Relaxed structures: Fm-3m Cu(100) on P4/mmm TiAl(001)

5 cells of Cu(100) on 4 of TiAl(001), with [031] along [100]; the film is strained by −0.5% and −0.5% in the plane and +0.8% along its normal. The learned potential PET-MAD placed the film on the substrate, for up to three pairs of terminations. DFT then relaxed up to 6 Å on each side of the interface, with the rest of the substrate held and the rest of the film rigid, and the same atoms of each slab alone.

The interface (Al12Cu35Ti12), relaxed in r2SCAN+rVV10:
59
Lattice="5.6124 0 0 0 5.6124 0 0 0 35.84" pbc="T T F"
Al 1.4 1.404 6.533
Al 4.207 1.404 6.533
Al 1.4 4.21 6.533
Al 4.207 4.21 6.533
Ti 2.805 0 8.445
Ti 5.611 0 8.445
Ti 2.805 2.806 8.445
Ti 5.611 2.806 8.445
Al 1.402 1.403 10.484
Al 4.208 1.403 10.484
Al 1.402 4.209 10.484
Al 4.208 4.209 10.484
Ti 2.828 0.02 12.509
Ti 2.785 2.83 12.509
Ti 5.588 2.787 12.509
Ti 0.018 5.589 12.509
Al 1.402 1.403 14.55
Al 4.208 1.403 14.485
Al 1.402 4.209 14.485
Al 4.208 4.21 14.586
Ti 3.072 0.321 16.622
Ti 5.344 2.486 16.622
Ti 2.484 3.074 16.622
Ti 0.32 5.346 16.622
Cu 1.403 1.404 18.565
Cu 4.727 0.309 18.755
Cu 3.691 2.499 18.755
Cu 0.308 3.692 18.755
Cu 2.498 4.728 18.755
Cu 3.06 0.845 20.528
Cu 5.358 1.963 20.528
Cu 1.962 3.061 20.528
Cu 4.209 4.21 20.507
Cu 0.844 5.359 20.528
Cu 4.765 0.281 22.303
Cu 1.403 1.404 22.332
Cu 3.654 2.527 22.303
Cu 0.28 3.655 22.303
Cu 2.526 4.766 22.303
Cu 3.087 0.843 24.102
Cu 5.332 1.965 24.102
Cu 1.964 3.088 24.102
Cu 4.209 4.21 24.102
Cu 0.842 5.333 24.102
Cu 4.771 0.283 25.87
Cu 1.403 1.405 25.87
Cu 3.648 2.528 25.87
Cu 0.281 3.65 25.87
Cu 2.526 4.773 25.87
Cu 3.085 0.842 27.66
Cu 5.33 1.965 27.66
Cu 1.962 3.087 27.66
Cu 4.207 4.21 27.66
Cu 0.84 5.332 27.66
Cu 4.768 0.281 29.391
Cu 1.4 1.404 29.391
Cu 3.645 2.526 29.391
Cu 0.278 3.649 29.391
Cu 2.523 4.771 29.391

The strained slab of Fm-3m Cu(100) alone (Cu35), relaxed in r2SCAN+rVV10:
35
Lattice="5.6124 0 0 0 5.6124 0 0 0 24" pbc="T T F"
Cu 4.775 0.283 6.676
Cu 1.407 1.405 6.677
Cu 3.651 2.527 6.676
Cu 0.285 3.649 6.676
Cu 2.53 4.773 6.676
Cu 3.091 0.843 8.418
Cu 5.336 1.966 8.418
Cu 1.969 3.089 8.418
Cu 4.213 4.211 8.418
Cu 0.846 5.333 8.418
Cu 4.775 0.282 10.211
Cu 1.408 1.405 10.211
Cu 3.653 2.527 10.211
Cu 0.285 3.65 10.211
Cu 2.53 4.772 10.211
Cu 3.092 0.844 12.002
Cu 5.337 1.966 12.002
Cu 1.969 3.088 12.002
Cu 4.214 4.211 12.002
Cu 0.847 5.333 12.002
Cu 4.776 0.283 13.77
Cu 1.408 1.406 13.77
Cu 3.653 2.528 13.77
Cu 0.286 3.651 13.77
Cu 2.531 4.773 13.77
Cu 3.09 0.843 15.559
Cu 5.335 1.966 15.559
Cu 1.967 3.088 15.559
Cu 4.212 4.21 15.559
Cu 0.845 5.333 15.559
Cu 4.773 0.282 17.291
Cu 1.405 1.404 17.291
Cu 3.65 2.527 17.291
Cu 0.283 3.649 17.291
Cu 2.528 4.772 17.291

The interface (Al12Cu35Ti12), relaxed in r2SCAN+rVV10:
59
Lattice="5.6124 0 0 0 5.6124 0 0 0 35.84" pbc="T T F"
Ti 2.801 2.805 6.567
Ti 5.608 2.805 6.567
Ti 2.801 5.611 6.567
Ti 5.608 5.611 6.567
Al 1.402 1.406 8.487
Al 4.208 1.406 8.487
Al 1.402 4.212 8.487
Al 4.208 4.212 8.487
Ti 2.805 0 10.505
Ti 5.611 0 10.505
Ti 2.805 2.806 10.505
Ti 5.611 2.806 10.505
Al 1.403 1.403 12.519
Al 4.209 1.404 12.519
Al 1.402 4.209 12.519
Al 4.208 4.21 12.519
Ti 2.805 0.001 14.543
Ti 0.001 2.807 14.543
Ti 5.61 0 14.576
Ti 2.807 2.808 14.596
Al 1.548 1.28 16.567
Al 4.334 1.549 16.567
Al 1.278 4.064 16.572
Al 4.064 4.337 16.573
Cu 2.819 2.812 18.385
Cu 3.934 0.507 18.692
Cu 0.51 1.711 18.688
Cu 5.132 3.927 18.688
Cu 1.717 5.129 18.683
Cu 2.255 1.167 20.437
Cu 4.473 2.25 20.439
Cu 1.173 3.387 20.436
Cu 3.391 4.468 20.438
Cu 0.019 0.012 20.486
Cu 3.937 0.566 22.234
Cu 0.572 1.706 22.235
Cu 2.824 2.818 22.248
Cu 5.077 3.932 22.235
Cu 1.711 5.071 22.235
Cu 0.018 0.012 24.036
Cu 2.263 1.135 24.036
Cu 4.508 2.257 24.036
Cu 1.141 3.38 24.036
Cu 3.385 4.502 24.036
Cu 3.947 0.575 25.804
Cu 0.579 1.697 25.804
Cu 2.824 2.82 25.804
Cu 5.069 3.942 25.804
Cu 1.702 5.065 25.804
Cu 0.016 0.012 27.593
Cu 2.261 1.134 27.593
Cu 4.506 2.257 27.593
Cu 1.139 3.379 27.593
Cu 3.384 4.502 27.593
Cu 3.944 0.573 29.325
Cu 0.577 1.696 29.325
Cu 2.821 2.818 29.325
Cu 5.066 3.941 29.325
Cu 1.699 5.063 29.325
